Relaxed structures from a DFT study of [AlMe2Cl]2 adsorbed on α-cristobalite SiO2(101) with 4.9 single silanols per nm²

They can include metastable forms and reference structures, such as a clean host or a free molecule. Learned potentials proposed many of the starting structures, and made any amorphous part.

A slab (Al2C4Cl2H28O64Si32), relaxed in r2SCAN+rVV10 with the first 40 atoms held:
132
Lattice="12.8567 0 0 -2.0524 12.6918 0 0 0 32" pbc="T T F"
H 7.08 2.814 5
H 3.353 5.987 5
H -0.375 9.16 5
H 8.755 12.333 5
H 1.73 0.184 5.474
H 10.859 3.357 5.474
H 7.132 6.53 5.474
H 3.405 9.703 5.474
O 5.86 1.102 6.332
O 2.133 4.275 6.332
O 11.262 7.448 6.332
O 7.535 10.621 6.332
Si 6.589 2.542 6.355
Si 2.862 5.715 6.355
Si -0.866 8.888 6.355
Si 8.264 12.061 6.355
Si 2.254 0.294 6.843
O 9.267 0.518 6.773
Si 11.383 3.467 6.843
O 5.539 3.691 6.773
Si 7.656 6.64 6.843
O 1.812 6.864 6.773
Si 3.929 9.813 6.843
O 10.941 10.037 6.773
O 0 2.816 6.898
O 9.129 5.989 6.898
O 5.402 9.162 6.898
O 1.675 12.335 6.898
Si 5.232 0.017 7.345
O 2.383 1.84 7.29
Si 1.505 3.19 7.345
O 11.512 5.013 7.29
Si 10.634 6.363 7.345
O 7.785 8.186 7.29
Si 6.907 9.536 7.345
O 4.058 11.358 7.29
O 7.806 2.577 7.414
O 4.078 5.75 7.414
O 0.351 8.923 7.414
O 9.48 12.096 7.414
Si 9.103 1.717 7.848
Si 5.377 4.896 7.838
O 10.408 2.671 7.867
O 6.684 5.843 7.866
Si 1.652 8.065 7.851
O 2.952 9.023 7.862
Si 10.774 11.236 7.851
O -0.775 12.188 7.866
O 1.54 3.805 8.839
O 10.686 6.974 8.838
O 6.977 10.185 8.814
O 5.223 0.636 8.852
O 8.881 1.132 9.334
O 5.158 4.318 9.327
O 1.491 7.472 9.343
O 10.533 10.658 9.337
O 5.621 8.416 10.174
Si 4.689 0.323 10.347
O 0.206 2.082 10.293
Si 0.942 3.521 10.308
O 9.38 5.239 10.309
Si 10.109 6.683 10.313
Si 6.353 9.857 10.258
O 1.848 11.61 10.313
O 5.293 11.009 10.632
O -0.093 4.689 10.703
O 9.046 7.84 10.68
Si 9.461 1.254 10.839
Si 5.78 4.493 10.805
Si 11.111 10.775 10.844
O 10.943 0.621 10.91
O 3.67 1.482 10.864
O 7.233 3.805 10.886
Si 2.039 7.652 10.858
O -0.274 10.123 10.89
O 3.525 7.04 11.024
O 5.921 6.036 11.248
Si 12.452 1.004 11.336
O 9.582 2.797 11.306
Si 8.741 4.176 11.34
Si 5.065 7.407 11.319
O 2.138 9.205 11.275
O -1.612 12.322 11.307
O 5.896 0.323 11.419
O 2.158 3.556 11.386
O 11.291 6.721 11.412
O 7.524 9.877 11.37
Si 1.218 10.531 11.352
O 8.482 0.435 11.823
Si 3.492 2.771 11.801
O 4.784 3.717 11.814
Si -0.247 5.867 11.815
O 1.03 6.849 11.823
Si 8.822 9.008 11.779
O 10.116 9.975 11.838
Si 5.153 12.134 11.791
O 12.54 1.727 12.791
O 8.808 4.858 12.815
O 5.244 8.126 12.772
O 1.113 11.124 12.845
H 2.579 5.554 13.242
H 6.133 8.094 13.152
O 8.442 8.357 13.221
O 4.981 11.436 13.237
O -0.36 5.246 13.303
H 4.969 10.472 13.268
O 3.268 2.344 13.407
H 11.996 4.431 13.4
H 1.892 11.345 13.368
H 8.408 4.329 13.52
H 8.911 7.559 13.483
H -0.191 1.197 13.581
H 6.513 2.971 13.652
H 3.68 1.499 13.754
H 7.911 1.964 14.089
H 4.14 5.511 14.066
C 3.069 5.325 14.188
C 7.102 2.582 14.487
Al 2.744 3.526 14.828
Cl 4.572 0.186 14.946
H 2.698 6.057 14.913
H 7.545 3.429 15.031
H 0.263 2.958 15.084
C 1.172 2.727 15.645
H 1.265 1.638 15.714
Al 6.01 1.64 15.817
Cl 4.422 3.233 16.397
H 1.022 3.094 16.663
H 7.446 0.142 17.288
C 6.751 0.965 17.476
H 7.306 1.736 18.019
H 5.976 0.587 18.147

A slab (Al2C4Cl2H28O64Si32), relaxed in r2SCAN+rVV10 with the first 40 atoms held:
132
Lattice="12.8567 0 0 -2.0524 12.6918 0 0 0 32" pbc="T T F"
H 7.08 2.814 5
H 3.353 5.987 5
H -0.375 9.16 5
H 8.755 12.333 5
H 1.73 0.184 5.474
H 10.859 3.357 5.474
H 7.132 6.53 5.474
H 3.405 9.703 5.474
O 5.86 1.102 6.332
O 2.133 4.275 6.332
O 11.262 7.448 6.332
O 7.535 10.621 6.332
Si 6.589 2.542 6.355
Si 2.862 5.715 6.355
Si -0.866 8.888 6.355
Si 8.264 12.061 6.355
Si 2.254 0.294 6.843
O 9.267 0.518 6.773
Si 11.383 3.467 6.843
O 5.539 3.691 6.773
Si 7.656 6.64 6.843
O 1.812 6.864 6.773
Si 3.929 9.813 6.843
O 10.941 10.037 6.773
O 0 2.816 6.898
O 9.129 5.989 6.898
O 5.402 9.162 6.898
O 1.675 12.335 6.898
Si 5.232 0.017 7.345
O 2.383 1.84 7.29
Si 1.505 3.19 7.345
O 11.512 5.013 7.29
Si 10.634 6.363 7.345
O 7.785 8.186 7.29
Si 6.907 9.536 7.345
O 4.058 11.358 7.29
O 7.806 2.577 7.414
O 4.078 5.75 7.414
O 0.351 8.923 7.414
O 9.48 12.096 7.414
Si 9.109 1.723 7.849
Si 1.651 8.065 7.85
O 10.41 2.676 7.864
Si 5.375 4.895 7.85
O 6.682 5.843 7.864
O 2.952 9.022 7.864
Si 10.775 11.236 7.853
O -0.774 12.187 7.865
O 1.526 3.813 8.832
O 10.674 6.984 8.832
O 6.966 10.183 8.817
O 5.234 0.614 8.851
O 1.465 7.484 9.343
O 10.538 10.665 9.345
O 8.926 1.167 9.354
O 5.15 4.345 9.35
O 5.532 8.447 10.165
Si 6.301 9.869 10.242
Si 4.584 0.373 10.31
O 0.128 2.106 10.261
Si 0.884 3.54 10.284
O 9.239 5.312 10.258
Si 10.04 6.72 10.29
O 1.694 11.681 10.3
O -0.152 4.724 10.642
O 9.011 7.92 10.624
O 5.241 11.045 10.578
O 3.632 1.612 10.69
Si 9.412 1.352 10.888
Si 5.684 4.524 10.868
Si 1.952 7.678 10.874
Si 11.041 10.821 10.876
O 7.147 3.866 11.003
O -0.356 10.15 11.031
O 10.88 0.732 11.115
O 3.441 7.088 11.085
O 9.502 2.898 11.342
O 5.823 6.08 11.294
Si 4.984 7.458 11.335
O 2.047 9.241 11.277
O -1.667 12.375 11.294
O 5.763 0.298 11.422
Si 12.431 1.076 11.39
O 2.051 3.566 11.401
Si 8.665 4.283 11.369
O 11.203 6.726 11.409
O 7.434 9.893 11.389
Si 1.161 10.589 11.368
Si 5.072 12.189 11.695
O 8.344 0.533 11.789
Si 3.389 2.763 11.811
Si -0.333 5.862 11.789
O 0.927 6.88 11.823
Si 8.754 9.033 11.771
O 4.662 3.758 11.853
O 10.01 10.048 11.853
O 8.797 5.041 12.798
O 5.18 8.243 12.761
O 1.326 11.287 12.825
O -0.249 1.762 12.859
H 4.956 10.408 13.095
O -0.509 5.192 13.247
H 6.053 8.154 13.171
O 8.395 8.306 13.18
O 4.991 11.38 13.151
H 0.633 1.725 13.25
O 3.07 2.146 13.273
H -0.519 4.232 13.305
H 8.748 7.418 13.317
H 8.984 4.492 13.577
H 1.111 10.777 13.609
H 6.382 1.617 13.809
H 3.801 1.761 13.773
H 5.128 0.444 14.226
H 10.18 2.942 14.19
C 6.037 0.939 14.596
H 8.448 2.837 14.612
Cl 7.467 12.27 14.579
C 9.463 2.906 15.017
Al 5.189 12.134 15.023
H 4.254 9.746 15.375
H 5.788 1.538 15.473
H 9.552 3.826 15.604
C 4.75 10.504 15.991
Al 9.842 1.303 16.088
H 12.375 1.115 16.287
H 5.643 10.04 16.419
H 4.085 10.72 16.832
C 11.538 1.022 16.987
Cl 8.067 0.702 17.259
H 11.601 0.031 17.443
H 11.704 1.755 17.781

A slab (Al2C4Cl2H28O64Si32), relaxed in r2SCAN+rVV10 with the first 40 atoms held:
132
Lattice="12.8567 0 0 -2.0524 12.6918 0 0 0 32" pbc="T T F"
H 7.08 2.814 5
H 3.353 5.987 5
H -0.375 9.16 5
H 8.755 12.333 5
H 1.73 0.184 5.474
H 10.859 3.357 5.474
H 7.132 6.53 5.474
H 3.405 9.703 5.474
O 5.86 1.102 6.332
O 2.133 4.275 6.332
O 11.262 7.448 6.332
O 7.535 10.621 6.332
Si 6.589 2.542 6.355
Si 2.862 5.715 6.355
Si -0.866 8.888 6.355
Si 8.264 12.061 6.355
Si 2.254 0.294 6.843
O 9.267 0.518 6.773
Si 11.383 3.467 6.843
O 5.539 3.691 6.773
Si 7.656 6.64 6.843
O 1.812 6.864 6.773
Si 3.929 9.813 6.843
O 10.941 10.037 6.773
O 0 2.816 6.898
O 9.129 5.989 6.898
O 5.402 9.162 6.898
O 1.675 12.335 6.898
Si 5.232 0.017 7.345
O 2.383 1.84 7.29
Si 1.505 3.19 7.345
O 11.512 5.013 7.29
Si 10.634 6.363 7.345
O 7.785 8.186 7.29
Si 6.907 9.536 7.345
O 4.058 11.358 7.29
O 7.806 2.577 7.414
O 4.078 5.75 7.414
O 0.351 8.923 7.414
O 9.48 12.096 7.414
Si 10.783 11.242 7.849
Si 9.103 1.721 7.85
O 10.41 2.67 7.864
Si 5.378 4.892 7.85
O 6.679 5.849 7.864
Si 1.646 8.063 7.853
O 2.954 9.014 7.865
O -0.772 12.195 7.864
O 5.254 0.64 8.832
O 1.545 3.811 8.832
O 10.693 7.01 8.817
O 6.91 10.132 8.851
O 5.192 4.311 9.343
O 1.409 7.491 9.345
O 8.878 1.171 9.35
O 10.601 10.685 9.354
O 9.261 5.273 10.165
Si 10.028 6.695 10.242
Si 4.613 0.366 10.285
O 0.112 2.139 10.259
Si 0.912 3.547 10.29
O 5.424 8.505 10.299
Si 6.26 9.889 10.31
O 1.803 11.624 10.26
O 3.576 1.549 10.644
O -0.118 4.747 10.625
O 8.969 7.871 10.579
O 5.306 11.127 10.691
Si 9.412 1.349 10.867
Si 5.68 4.503 10.874
Si 1.913 7.646 10.875
Si 11.088 10.87 10.887
O 10.876 0.693 11.002
O 3.373 6.975 11.03
O 7.169 3.914 11.082
O -0.301 10.25 11.114
O 9.551 2.906 11.295
Si 8.712 4.283 11.334
O 5.775 6.066 11.28
O 2.062 9.2 11.293
O -1.678 12.416 11.341
O 5.779 0.391 11.401
Si 12.395 1.108 11.37
O 2.076 3.555 11.408
O 11.162 6.72 11.389
Si 4.889 7.414 11.368
O 7.438 9.815 11.424
Si 1.25 10.593 11.389
Si 8.801 9.016 11.696
Si 3.394 2.689 11.79
O 4.657 3.703 11.824
Si -0.375 5.86 11.772
O 10.02 10.052 11.788
Si 5.065 12.279 11.81
O 8.391 0.582 11.852
O 0.882 6.874 11.853
O 12.525 1.864 12.8
O 8.906 5.067 12.761
O 5.053 8.115 12.824
O 1.43 11.278 12.858
H 8.683 7.235 13.097
O 3.211 2.02 13.248
H 9.778 4.979 13.172
O -0.734 5.134 13.181
O 8.725 8.207 13.152
H 3.227 1.06 13.312
H -0.377 4.249 13.322
H 2.312 11.232 13.251
O 4.748 11.664 13.274
H -0.128 1.317 13.576
H 4.837 7.608 13.609
H 8.091 11.134 13.807
H 5.481 11.284 13.775
H -0.967 12.457 14.181
H 6.831 9.978 14.25
Cl 11.22 9.088 14.56
C 7.75 10.466 14.604
H 10.162 12.354 14.618
Al 8.946 8.96 15.022
C -1.676 12.417 15.015
H 7.969 6.593 15.383
H 7.518 11.075 15.479
H 0.471 0.64 15.607
C 8.512 7.327 15.988
Al -1.294 10.806 16.072
H 1.239 10.597 16.249
H 9.412 6.834 16.364
H 7.892 7.544 16.862
C 0.408 10.508 16.955
Cl 9.795 10.208 17.256
H 0.465 9.515 17.406
H 0.586 11.236 17.752

A slab (Al2C4Cl2H28O64Si32), relaxed in r2SCAN+rVV10 with the first 40 atoms held:
132
Lattice="12.8567 0 0 -2.0524 12.6918 0 0 0 32" pbc="T T F"
H 7.08 2.814 5
H 3.353 5.987 5
H -0.375 9.16 5
H 8.755 12.333 5
H 1.73 0.184 5.474
H 10.859 3.357 5.474
H 7.132 6.53 5.474
H 3.405 9.703 5.474
O 5.86 1.102 6.332
O 2.133 4.275 6.332
O 11.262 7.448 6.332
O 7.535 10.621 6.332
Si 6.589 2.542 6.355
Si 2.862 5.715 6.355
Si -0.866 8.888 6.355
Si 8.264 12.061 6.355
Si 2.254 0.294 6.843
O 9.267 0.518 6.773
Si 11.383 3.467 6.843
O 5.539 3.691 6.773
Si 7.656 6.64 6.843
O 1.812 6.864 6.773
Si 3.929 9.813 6.843
O 10.941 10.037 6.773
O 0 2.816 6.898
O 9.129 5.989 6.898
O 5.402 9.162 6.898
O 1.675 12.335 6.898
Si 5.232 0.017 7.345
O 2.383 1.84 7.29
Si 1.505 3.19 7.345
O 11.512 5.013 7.29
Si 10.634 6.363 7.345
O 7.785 8.186 7.29
Si 6.907 9.536 7.345
O 4.058 11.358 7.29
O 7.806 2.577 7.414
O 4.078 5.75 7.414
O 0.351 8.923 7.414
O 9.48 12.096 7.414
Si 5.379 4.895 7.847
Si 9.107 1.718 7.854
O 10.407 2.676 7.863
O 6.68 5.849 7.863
Si 1.651 8.064 7.851
O 2.951 9.022 7.862
Si 10.779 11.236 7.851
O -0.776 12.193 7.864
O 5.227 0.652 8.831
O 1.51 3.812 8.836
O 10.66 7.023 8.814
O 6.929 10.188 8.819
O 5.193 4.324 9.345
O 1.47 7.47 9.342
O 10.579 10.645 9.341
O 8.935 1.14 9.354
O 9.175 5.382 10.211
Si 9.969 6.794 10.247
O 5.418 8.581 10.234
Si 4.555 0.455 10.285
O 0.035 2.192 10.302
Si 0.836 3.599 10.283
Si 6.241 9.975 10.255
O 1.688 11.749 10.296
O 3.583 1.702 10.617
O -0.165 4.828 10.601
O 8.947 7.999 10.568
O 5.251 11.209 10.574
Si 9.383 1.388 10.894
Si 5.667 4.586 10.87
Si 1.933 7.717 10.876
Si 11.049 10.857 10.877
O 7.125 3.957 11.147
O -0.341 10.243 11.127
O 10.84 0.77 11.202
O 9.504 2.966 11.209
O 5.803 6.159 11.203
O 3.4 7.108 11.159
O 2.056 9.292 11.194
O -1.697 12.426 11.23
O 5.721 0.461 11.408
Si 12.399 1.113 11.414
O 1.987 3.618 11.421
Si 8.675 4.34 11.352
O 11.122 6.807 11.382
Si 4.944 7.517 11.368
O 7.393 9.972 11.391
Si 1.198 10.647 11.389
Si -0.405 5.958 11.74
Si 8.712 9.101 11.737
Si 5.003 12.306 11.742
O 8.304 0.638 11.838
Si 3.352 2.824 11.767
O 4.6 3.849 11.832
O 0.866 6.955 11.827
O 9.993 10.082 11.828
O 8.903 5.033 12.813
O 5.193 8.178 12.837
O -0.193 1.712 12.908
O 1.384 11.231 12.889
O 8.357 8.342 13.135
H 0.718 1.659 13.226
O 3.071 2.157 13.221
H 9.806 4.981 13.161
O -0.773 5.26 13.165
H 6.106 8.146 13.157
H 2.287 11.3 13.219
O 4.692 11.559 13.155
H 8.723 7.459 13.264
H 5.074 10.686 13.301
H -0.294 4.47 13.431
H 6.356 2.604 13.608
H 3.826 1.792 13.696
H 7.521 11.786 13.749
H 9.266 11.571 13.86
H 6.248 1.038 14.434
Cl 9.855 2.432 14.407
C 8.355 11.703 14.45
C 6.342 2.116 14.587
H 8.215 10.785 15.03
H 5.455 2.474 15.123
Al 10.529 0.572 15.589
Al 7.918 2.563 15.645
H 0.058 1.242 16.165
H 7.971 5.043 16.195
C 11.999 1.089 16.743
Cl 8.559 0.687 16.829
C 8.072 4.125 16.783
H 11.795 2.016 17.285
H 9.034 4.171 17.298
H 12.217 0.318 17.487
H 7.29 4.149 17.547

The free adsorbate (Al2C4Cl2H12), relaxed in r2SCAN+rVV10:
20
Al2C4Cl2H12
Al -1.497 0.545 -0.291
C -1.447 1.946 -1.63
H -0.431 2.144 -1.98
H -2.047 1.683 -2.506
H -1.846 2.887 -1.241
C -3.06 -0.158 0.613
H -3.773 -0.584 -0.098
H -3.589 0.625 1.163
H -2.804 -0.942 1.328
Cl -0.247 -1.236 -1.071
Al 1.457 -0.611 0.359
C 2.825 0.276 -0.69
H 3.369 -0.433 -1.32
H 3.563 0.768 -0.05
H 2.405 1.04 -1.348
C 1.709 -2.022 1.663
H 2.172 -2.904 1.212
H 2.363 -1.7 2.478
H 0.765 -2.343 2.11
Cl 0.113 1.02 1.299
